Relaxed structures: Pm-3m ZrRu(100) on Pmn21 Cu2MgSiSe4(010)

10 cells of ZrRu(100) on 2 of Cu2MgSiSe4(010), with [010] along [001]; the film is strained by −0.2% and −2.7% in the plane and +0.7% along its normal. The learned potential PET-MAD placed the film on the substrate, for up to three pairs of terminations. DFT then relaxed up to 6 Å on each side of the interface, with the rest of the substrate held and the rest of the film rigid, and the same atoms of each slab alone.

The interface (32 Cu, 16 Mg, 40 Ru, 64 Se, 16 Si and 40 Zr atoms), relaxed in r2SCAN+rVV10:
208
Lattice="6.4949 0 0 0 15.832 0 0 0 51.84" pbc="T T F"
Se 0.754 1.826 6.767
Se 0.754 6.089 6.768
Se 0.754 9.742 6.767
Se 0.754 14.005 6.768
Cu 2.919 1.978 7.585
Cu 2.916 5.929 7.59
Cu 2.919 9.895 7.585
Cu 2.916 13.845 7.59
Se 4.203 7.912 7.735
Se 4.203 15.828 7.735
Si 0.026 0 7.927
Si 0.026 7.916 7.927
Mg 0.155 3.958 8.104
Mg 0.155 11.874 8.104
Se 4.016 3.956 8.211
Se 4.016 11.872 8.211
Se 0.713 0.002 10.135
Se 0.713 7.918 10.135
Mg 3.303 -0.001 10.16
Mg 3.303 7.915 10.16
Si 3.295 3.958 10.384
Si 3.295 11.874 10.384
Se 1.009 3.958 10.517
Se 1.009 11.874 10.517
Cu 6.491 1.954 11.332
Cu 6.491 5.962 11.332
Cu 6.491 9.87 11.332
Cu 6.491 13.878 11.332
Se 4.105 2.12 11.469
Se 4.105 5.796 11.469
Se 4.105 10.036 11.469
Se 4.105 13.712 11.469
Se 0.858 1.838 13.603
Se 0.858 6.078 13.603
Se 0.858 9.754 13.603
Se 0.858 13.994 13.603
Cu 3.244 2.004 13.74
Cu 3.244 5.912 13.74
Cu 3.244 9.92 13.74
Cu 3.244 13.828 13.74
Se 4.258 0 14.591
Se 4.258 7.916 14.591
Si 0.057 0 14.721
Si 0.057 7.916 14.721
Mg 0.078 3.958 14.874
Se 3.992 3.958 14.929
Mg 0.078 11.874 14.874
Se 3.992 11.874 14.929
Se 0.745 0 16.906
Se 0.745 7.916 16.906
Mg 3.325 0 16.961
Mg 3.325 7.916 16.961
Si 3.304 3.958 17.114
Si 3.304 11.874 17.114
Se 1.01 3.958 17.244
Se 1.01 11.874 17.244
Cu 6.491 1.954 18.095
Cu 6.491 5.962 18.095
Cu 6.491 9.87 18.095
Cu 6.491 13.878 18.095
Se 4.105 2.12 18.232
Se 4.105 5.796 18.232
Se 4.105 10.036 18.232
Se 4.105 13.712 18.232
Se 0.858 1.838 20.366
Se 0.858 6.078 20.366
Se 0.858 9.754 20.366
Se 0.858 13.994 20.366
Cu 3.244 2.004 20.503
Cu 3.244 5.912 20.503
Cu 3.244 9.92 20.503
Cu 3.244 13.828 20.503
Se 4.258 0 21.354
Se 4.258 7.916 21.354
Si 0.057 0 21.484
Si 0.057 7.916 21.484
Mg 0.078 3.958 21.637
Mg 0.078 11.874 21.637
Se 3.992 3.958 21.692
Se 3.992 11.874 21.692
Se 0.745 0 23.669
Mg 3.325 0 23.724
Se 0.745 7.916 23.669
Mg 3.325 7.916 23.724
Si 3.304 3.958 23.877
Si 3.304 11.874 23.877
Se 1.01 3.958 24.007
Se 1.01 11.874 24.007
Cu 6.491 1.954 24.858
Cu 6.491 5.962 24.858
Cu 6.491 9.87 24.858
Cu 6.491 13.878 24.858
Se 4.105 2.12 24.994
Se 4.105 5.796 24.994
Se 4.105 10.036 24.994
Se 4.105 13.712 24.994
Se 0.845 9.801 27.086
Se 0.848 13.951 27.085
Se 0.863 1.975 27.175
Se 0.863 5.943 27.175
Cu 3.253 2.13 27.298
Cu 3.253 5.789 27.297
Cu 3.234 10.071 27.295
Cu 3.237 13.674 27.293
Se 4.261 7.931 27.828
Se 4.26 15.817 27.817
Si 0.039 0.039 28.048
Si 0.041 7.88 28.049
Mg 6.292 11.878 28.292
Se 4.351 3.959 28.43
Se 3.776 11.876 28.792
Mg 0.384 3.956 29.142
Mg 3.199 0.211 30.071
Mg 3.218 7.724 30.093
Si 2.856 3.959 30.176
Se 0.683 8.008 30.235
Se 0.668 15.744 30.237
Se 0.691 11.876 30.76
Si 3.023 11.928 31.124
Se 3.513 2.184 31.627
Se 3.513 5.728 31.631
Se 3.955 9.462 31.813
Se 3.929 14.273 31.776
Cu 0.137 9.797 31.906
Cu 0.124 13.939 31.902
Se 0.174 3.948 32.112
Cu 0.251 0.616 32.488
Cu 0.26 7.265 32.468
Zr 4.348 11.846 33.452
Zr 1.151 11.857 33.741
Zr 1.847 2.396 33.881
Zr 5.119 2.392 33.915
Zr 1.848 5.498 33.886
Zr 5.123 5.499 33.917
Zr 2.08 8.85 33.921
Zr 2.062 14.865 33.923
Zr 5.273 8.813 34.095
Zr 5.253 14.893 34.093
Ru 0.296 0.765 35.549
Ru 3.502 3.943 35.527
Ru 3.521 0.749 35.557
Ru 0.251 3.942 35.611
Ru 0.303 7.118 35.559
Ru 3.527 7.135 35.562
Ru 3.453 10.309 35.581
Ru 3.449 13.409 35.58
Ru 0.274 10.283 35.657
Ru 0.267 13.433 35.653
Zr 1.885 2.36 37.205
Zr 5.126 2.357 37.215
Zr 1.887 5.524 37.208
Zr 5.128 5.526 37.218
Zr 1.901 8.682 37.238
Zr 1.832 11.859 37.221
Zr 5.071 11.858 37.181
Zr 1.898 15.035 37.237
Zr 5.136 8.688 37.27
Zr 5.133 15.028 37.268
Ru 0.261 0.778 38.841
Ru 3.506 0.778 38.849
Ru 3.504 3.942 38.84
Ru 0.263 7.107 38.843
Ru 0.258 3.942 38.852
Ru 3.508 7.106 38.851
Ru 0.243 10.274 38.864
Ru 3.495 10.282 38.856
Ru 0.242 13.443 38.862
Ru 3.494 13.435 38.855
Zr 1.879 2.36 40.518
Zr 5.126 2.36 40.518
Zr 1.879 5.526 40.518
Zr 5.126 5.526 40.518
Zr 1.879 8.692 40.518
Zr 5.126 8.692 40.518
Zr 1.879 11.859 40.518
Zr 5.126 11.859 40.518
Zr 1.879 15.025 40.518
Zr 5.126 15.025 40.518
Ru 0.253 0.773 42.087
Ru 3.5 0.773 42.087
Ru 0.253 3.939 42.087
Ru 3.5 3.939 42.087
Ru 0.253 7.105 42.087
Ru 3.5 7.105 42.087
Ru 0.253 10.272 42.087
Ru 3.5 10.272 42.087
Ru 0.253 13.438 42.087
Ru 3.5 13.438 42.087
Zr 1.877 2.353 43.833
Zr 5.125 2.353 43.833
Zr 1.877 5.519 43.833
Zr 5.125 5.519 43.833
Zr 1.877 8.686 43.833
Zr 5.125 8.686 43.833
Zr 1.877 11.852 43.833
Zr 5.125 11.852 43.833
Zr 1.877 15.019 43.833
Zr 5.125 15.019 43.833
Ru 0.253 0.77 45.118
Ru 3.501 0.77 45.118
Ru 0.253 3.936 45.118
Ru 3.501 3.936 45.118
Ru 0.253 7.103 45.118
Ru 3.501 7.103 45.118
Ru 0.253 10.269 45.118
Ru 3.501 10.269 45.118
Ru 0.253 13.436 45.118
Ru 3.501 13.436 45.118

The strained slab of Pm-3m ZrRu(100) alone (40 Ru and 40 Zr atoms), relaxed in r2SCAN+rVV10:
80
Lattice="6.4949 0 0 0 15.832 0 0 0 25.6" pbc="T T F"
Zr 1.874 2.359 7.271
Zr 5.122 2.366 7.272
Zr 1.867 5.526 7.272
Zr 5.113 5.534 7.272
Zr 1.856 8.695 7.272
Zr 5.104 8.702 7.271
Zr 1.887 11.863 7.271
Zr 5.135 11.868 7.27
Zr 1.84 15.026 7.27
Zr 5.088 15.031 7.27
Ru 0.24 0.783 8.812
Ru 3.488 0.786 8.814
Ru 0.243 3.951 8.812
Ru 3.491 3.952 8.813
Ru 0.24 7.117 8.813
Ru 3.487 7.117 8.813
Ru 0.243 10.284 8.812
Ru 3.49 10.283 8.814
Ru 0.241 13.45 8.816
Ru 3.489 13.451 8.81
Zr 1.867 2.364 10.516
Zr 5.114 2.372 10.516
Zr 1.865 5.53 10.516
Zr 5.113 5.539 10.516
Zr 1.863 8.696 10.516
Zr 5.111 8.705 10.515
Zr 1.867 11.863 10.516
Zr 5.114 11.871 10.515
Zr 1.863 15.03 10.515
Zr 5.11 15.038 10.515
Ru 0.241 0.785 12.122
Ru 3.488 0.785 12.123
Ru 0.242 3.951 12.122
Ru 3.489 3.951 12.122
Ru 0.241 7.117 12.122
Ru 3.488 7.117 12.122
Ru 0.241 10.284 12.122
Ru 3.489 10.284 12.123
Ru 0.241 13.45 12.123
Ru 3.489 13.45 12.122
Zr 1.865 2.368 13.8
Zr 5.112 2.368 13.8
Zr 1.865 5.534 13.8
Zr 5.112 5.534 13.8
Zr 1.865 8.701 13.8
Zr 5.112 8.701 13.8
Zr 1.865 11.867 13.8
Zr 5.112 11.867 13.8
Zr 1.865 15.034 13.8
Zr 5.112 15.034 13.8
Ru 0.239 0.781 15.369
Ru 3.487 0.781 15.369
Ru 0.239 3.947 15.369
Ru 3.487 3.947 15.369
Ru 0.239 7.114 15.369
Ru 3.487 7.114 15.369
Ru 0.239 10.28 15.369
Ru 3.487 10.28 15.369
Ru 0.239 13.447 15.369
Ru 3.487 13.447 15.369
Zr 1.863 2.361 17.115
Zr 5.111 2.361 17.115
Zr 1.863 5.528 17.115
Zr 5.111 5.528 17.115
Zr 1.863 8.694 17.115
Zr 5.111 8.694 17.115
Zr 1.863 11.861 17.115
Zr 5.111 11.861 17.115
Zr 1.863 15.027 17.115
Zr 5.111 15.027 17.115
Ru 0.239 0.778 18.401
Ru 3.487 0.778 18.401
Ru 0.239 3.945 18.401
Ru 3.487 3.945 18.401
Ru 0.239 7.111 18.401
Ru 3.487 7.111 18.401
Ru 0.239 10.278 18.401
Ru 3.487 10.278 18.401
Ru 0.239 13.444 18.401
Ru 3.487 13.444 18.401

The interface (32 Cu, 16 Mg, 40 Ru, 64 Se, 16 Si and 40 Zr atoms), relaxed in r2SCAN+rVV10:
208
Lattice="6.4949 0 0 0 15.832 0 0 0 51.2" pbc="T T F"
Se 0.754 1.826 6.621
Se 0.754 6.089 6.622
Se 0.754 9.742 6.621
Se 0.754 14.005 6.622
Cu 2.919 1.978 7.44
Cu 2.916 5.929 7.444
Cu 2.919 9.895 7.44
Cu 2.916 13.845 7.444
Se 4.203 7.912 7.59
Se 4.203 15.828 7.59
Si 0.026 0 7.781
Si 0.026 7.916 7.781
Mg 0.155 3.958 7.959
Mg 0.155 11.874 7.959
Se 4.016 3.956 8.066
Se 4.016 11.872 8.066
Se 0.713 0.002 9.989
Mg 3.303 -0.001 10.015
Se 0.713 7.918 9.989
Mg 3.303 7.915 10.015
Si 3.295 3.958 10.239
Si 3.295 11.874 10.239
Se 1.009 3.958 10.372
Se 1.009 11.874 10.372
Cu 6.491 1.954 11.187
Cu 6.491 5.962 11.187
Cu 6.491 9.87 11.187
Cu 6.491 13.878 11.187
Se 4.105 2.12 11.324
Se 4.105 5.796 11.324
Se 4.105 10.036 11.324
Se 4.105 13.712 11.324
Se 0.858 1.838 13.458
Se 0.858 6.078 13.458
Se 0.858 9.754 13.458
Se 0.858 13.994 13.458
Cu 3.244 2.004 13.595
Cu 3.244 5.912 13.595
Cu 3.244 9.92 13.595
Cu 3.244 13.828 13.595
Se 4.258 0 14.446
Se 4.258 7.916 14.446
Si 0.057 0 14.576
Si 0.057 7.916 14.576
Mg 0.078 3.958 14.729
Mg 0.078 11.874 14.729
Se 3.992 3.958 14.784
Se 3.992 11.874 14.784
Se 0.745 0 16.761
Mg 3.325 0 16.816
Se 0.745 7.916 16.761
Mg 3.325 7.916 16.816
Si 3.304 3.958 16.969
Si 3.304 11.874 16.969
Se 1.01 3.958 17.099
Se 1.01 11.874 17.099
Cu 6.491 1.954 17.95
Cu 6.491 5.962 17.95
Cu 6.491 9.87 17.95
Cu 6.491 13.878 17.95
Se 4.105 2.12 18.087
Se 4.105 5.796 18.087
Se 4.105 10.036 18.087
Se 4.105 13.712 18.087
Se 0.858 1.838 20.221
Se 0.858 6.078 20.221
Se 0.858 9.754 20.221
Se 0.858 13.994 20.221
Cu 3.244 2.004 20.358
Cu 3.244 5.912 20.358
Cu 3.244 9.92 20.358
Cu 3.244 13.828 20.358
Se 4.258 0 21.209
Se 4.258 7.916 21.209
Si 0.057 0 21.339
Si 0.057 7.916 21.339
Mg 0.078 3.958 21.492
Se 3.992 3.958 21.546
Mg 0.078 11.874 21.492
Se 3.992 11.874 21.546
Se 0.745 0 23.524
Se 0.745 7.916 23.524
Mg 3.325 0 23.578
Mg 3.325 7.916 23.578
Si 3.304 3.958 23.731
Si 3.304 11.874 23.731
Se 1.01 3.958 23.862
Se 1.01 11.874 23.862
Cu 6.491 1.954 24.712
Cu 6.491 5.962 24.712
Cu 6.491 9.87 24.712
Cu 6.491 13.878 24.712
Se 4.105 2.12 24.849
Se 4.105 5.796 24.849
Se 4.105 10.036 24.849
Se 4.105 13.712 24.849
Se 0.908 9.637 26.931
Se 0.963 14.106 26.867
Se 0.875 1.993 27.011
Se 0.768 5.959 27.025
Cu 3.289 9.839 27.117
Cu 3.312 13.918 27.112
Cu 3.301 2.3 27.215
Cu 3.181 5.747 27.173
Se 4.35 0.129 27.719
Si 0.132 0.083 28.017
Se 4.215 7.826 28.008
Mg 0.252 11.914 27.968
Se 4.193 11.899 28
Si 0.019 7.844 28.073
Mg 6.179 3.934 28.353
Se 3.677 4.016 28.841
Mg 3.344 0.012 30.037
Se 1.439 11.514 30.229
Si 3.679 11.983 30.207
Se 0.839 15.587 30.152
Se 0.814 7.873 30.277
Mg 3.404 8.174 30.42
Se 0.62 4.088 30.79
Se 4.751 1.711 31.311
Si 3.005 3.396 31.271
Se 4.401 13.895 31.275
Cu 1.231 1.792 31.372
Se 4.656 10.285 31.364
Cu 1.473 6.129 31.749
Se 4.582 6.284 31.887
Cu 1.359 9.613 31.883
Cu 1.282 12.881 32.068
Ru 3.054 1.652 33.209
Ru 6.278 4.62 33.205
Ru 3.146 4.734 33.181
Ru 3.019 7.735 33.228
Ru 6.259 7.781 33.169
Ru 3.099 10.912 33.323
Ru 6.133 10.956 33.344
Ru 6.026 14.149 33.346
Ru 6.072 1.583 33.369
Ru 3.091 14.157 33.372
Zr 1.327 15.767 34.562
Zr 1.343 3.104 34.692
Zr 1.362 6.275 34.669
Zr 4.609 9.411 34.748
Zr 1.365 9.47 34.718
Zr 1.333 12.624 34.739
Zr 4.597 3.146 34.781
Zr 4.671 6.286 34.782
Zr 4.581 12.595 34.81
Zr 4.58 15.788 34.791
Ru 2.954 1.541 36.423
Ru 6.235 1.54 36.447
Ru 2.974 4.712 36.436
Ru 6.235 4.706 36.441
Ru 2.978 7.864 36.442
Ru 6.244 7.862 36.438
Ru 6.217 14.212 36.449
Ru 2.954 11.025 36.464
Ru 6.23 11.026 36.463
Ru 2.946 14.213 36.454
Zr 1.352 3.116 38.017
Zr 4.598 3.119 38.04
Zr 1.361 6.283 38.017
Zr 4.603 6.285 38.044
Zr 1.356 9.451 38.031
Zr 4.599 9.454 38.034
Zr 1.347 12.626 38.029
Zr 4.593 12.622 38.048
Zr 1.345 15.788 37.99
Zr 4.59 15.79 38.041
Ru 2.975 1.537 39.688
Ru 6.223 1.537 39.688
Ru 2.975 4.704 39.688
Ru 6.223 4.704 39.688
Ru 2.975 7.87 39.688
Ru 6.223 7.87 39.688
Ru 2.975 11.037 39.688
Ru 6.223 11.037 39.688
Ru 2.975 14.203 39.688
Ru 6.223 14.203 39.688
Zr 1.355 3.122 41.323
Zr 4.602 3.122 41.323
Zr 1.355 6.289 41.323
Zr 4.602 6.289 41.323
Zr 1.355 9.455 41.323
Zr 4.602 9.455 41.323
Zr 1.355 12.621 41.323
Zr 4.602 12.621 41.323
Zr 1.355 15.788 41.323
Zr 4.602 15.788 41.323
Ru 2.974 1.536 43.019
Ru 6.222 1.536 43.019
Ru 2.974 4.702 43.019
Ru 6.222 4.702 43.019
Ru 2.974 7.869 43.019
Ru 6.222 7.869 43.019
Ru 2.974 11.035 43.019
Ru 6.222 11.035 43.019
Ru 2.974 14.202 43.019
Ru 6.222 14.202 43.019
Zr 1.352 3.124 44.621
Zr 4.599 3.124 44.621
Zr 1.352 6.29 44.621
Zr 4.599 6.29 44.621
Zr 1.352 9.457 44.621
Zr 4.599 9.457 44.621
Zr 1.352 12.623 44.621
Zr 4.599 12.623 44.621
Zr 1.352 15.789 44.621
Zr 4.599 15.789 44.621

The strained slab of Pm-3m ZrRu(100) alone (40 Ru and 40 Zr atoms), relaxed in r2SCAN+rVV10:
80
Lattice="6.4949 0 0 0 15.832 0 0 0 25.6" pbc="T T F"
Ru 2.96 1.567 7.229
Ru 6.206 1.585 7.229
Ru 2.959 4.749 7.23
Ru 6.206 4.749 7.232
Ru 2.959 7.913 7.23
Ru 6.206 7.908 7.229
Ru 2.959 11.078 7.229
Ru 6.207 11.072 7.229
Ru 2.96 14.237 7.232
Ru 6.207 14.236 7.231
Zr 1.336 3.16 8.545
Zr 4.583 3.16 8.546
Zr 1.336 6.326 8.55
Zr 4.583 6.326 8.549
Zr 1.336 9.492 8.545
Zr 4.583 9.492 8.544
Zr 1.336 12.659 8.549
Zr 4.584 12.659 8.549
Zr 1.336 15.825 8.545
Zr 4.584 15.825 8.546
Ru 2.959 1.577 10.293
Ru 6.207 1.577 10.293
Ru 2.959 4.743 10.293
Ru 6.207 4.743 10.29
Ru 2.959 7.91 10.29
Ru 6.207 7.909 10.293
Ru 2.959 11.077 10.293
Ru 6.207 11.076 10.29
Ru 2.959 14.243 10.291
Ru 6.207 14.243 10.293
Zr 1.336 3.161 11.846
Zr 4.584 3.161 11.847
Zr 1.336 6.328 11.847
Zr 4.584 6.328 11.847
Zr 1.336 9.494 11.846
Zr 4.584 9.494 11.845
Zr 1.336 12.661 11.847
Zr 4.584 12.661 11.847
Zr 1.337 15.827 11.846
Zr 4.584 15.827 11.847
Ru 2.959 1.578 13.513
Ru 6.207 1.578 13.513
Ru 2.959 4.745 13.513
Ru 6.207 4.745 13.513
Ru 2.959 7.911 13.513
Ru 6.207 7.911 13.513
Ru 2.959 11.077 13.513
Ru 6.207 11.077 13.513
Ru 2.959 14.244 13.513
Ru 6.207 14.244 13.513
Zr 1.339 3.163 15.148
Zr 4.587 3.163 15.148
Zr 1.339 6.329 15.148
Zr 4.587 6.329 15.148
Zr 1.339 9.496 15.148
Zr 4.587 9.496 15.148
Zr 1.339 12.662 15.148
Zr 4.587 12.662 15.148
Zr 1.339 15.829 15.148
Zr 4.587 15.829 15.148
Ru 2.959 1.577 16.844
Ru 6.206 1.577 16.844
Ru 2.959 4.743 16.844
Ru 6.206 4.743 16.844
Ru 2.959 7.91 16.844
Ru 6.206 7.91 16.844
Ru 2.959 11.076 16.844
Ru 6.206 11.076 16.844
Ru 2.959 14.242 16.844
Ru 6.206 14.242 16.844
Zr 1.336 3.164 18.446
Zr 4.583 3.164 18.446
Zr 1.336 6.331 18.446
Zr 4.583 6.331 18.446
Zr 1.336 9.497 18.446
Zr 4.583 9.497 18.446
Zr 1.336 12.664 18.446
Zr 4.583 12.664 18.446
Zr 1.336 15.83 18.446
Zr 4.583 15.83 18.446
